Relaxed crystal structures

Er6BeS5 (C2/m), relaxed in r2SCAN:
{"group": "C2/m", "cell": {"a": 6.719, "b": 11.613, "c": 6.713, "beta": 109.44}, "sites": [["Er", "4i", 0.2404, 0, 0.7581], ["Er", "8j", 0.2408, 0.1608, 0.2413], ["Be", "2a", 0, 0, 0], ["S", "2d", 0, 0.5, 0.5], ["S", "4g", 0, 0.3342, 0], ["S", "4h", 0, 0.1718, 0.5]]}

Y6BeSe5 (C2/m), relaxed in r2SCAN:
{"group": "C2/m", "cell": {"a": 7.075, "b": 12.213, "c": 7.055, "beta": 109.41}, "sites": [["Y", "4i", 0.2331, 0, 0.7612], ["Y", "8j", 0.2351, 0.157, 0.2363], ["Be", "2a", 0, 0, 0], ["Se", "2d", 0, 0.5, 0.5], ["Se", "4g", 0, 0.3347, 0], ["Se", "4h", 0, 0.1737, 0.5]]}

Y6IrS5 (C2/m), relaxed in r2SCAN:
{"group": "C2/m", "cell": {"a": 6.881, "b": 11.913, "c": 6.846, "beta": 109.6}, "sites": [["Y", "4i", 0.2427, 0, 0.7552], ["Y", "8j", 0.242, 0.1622, 0.2418], ["Ir", "2a", 0, 0, 0], ["S", "2d", 0, 0.5, 0.5], ["S", "4g", 0, 0.3342, 0], ["S", "4h", 0, 0.1732, 0.5]]}

Dy6IrSe5 (C2/m), relaxed in r2SCAN:
{"group": "C2/m", "cell": {"a": 7.135, "b": 12.345, "c": 7.093, "beta": 109.74}, "sites": [["Dy", "4i", 0.2311, 0, 0.7629], ["Dy", "8j", 0.2316, 0.1553, 0.2331], ["Ir", "2a", 0, 0, 0], ["Se", "2d", 0, 0.5, 0.5], ["Se", "4g", 0, 0.3347, 0], ["Se", "4h", 0, 0.1762, 0.5]]}

Y6RhS5 (C2/m), relaxed in r2SCAN:
{"group": "C2/m", "cell": {"a": 6.845, "b": 11.865, "c": 6.816, "beta": 109.63}, "sites": [["Y", "4i", 0.2453, 0, 0.7524], ["Y", "8j", 0.2444, 0.1639, 0.2436], ["Rh", "2a", 0, 0, 0], ["S", "2d", 0, 0.5, 0.5], ["S", "4g", 0, 0.3341, 0], ["S", "4h", 0, 0.1721, 0.5]]}

Y6PtS5 (C2/m), relaxed in r2SCAN:
{"group": "C2/m", "cell": {"a": 6.861, "b": 11.874, "c": 6.84, "beta": 109.59}, "sites": [["Y", "4i", 0.2482, 0, 0.7503], ["Y", "8j", 0.2468, 0.1659, 0.2463], ["Pt", "2a", 0, 0, 0], ["S", "2d", 0, 0.5, 0.5], ["S", "4g", 0, 0.3344, 0], ["S", "4h", 0, 0.1711, 0.5]]}
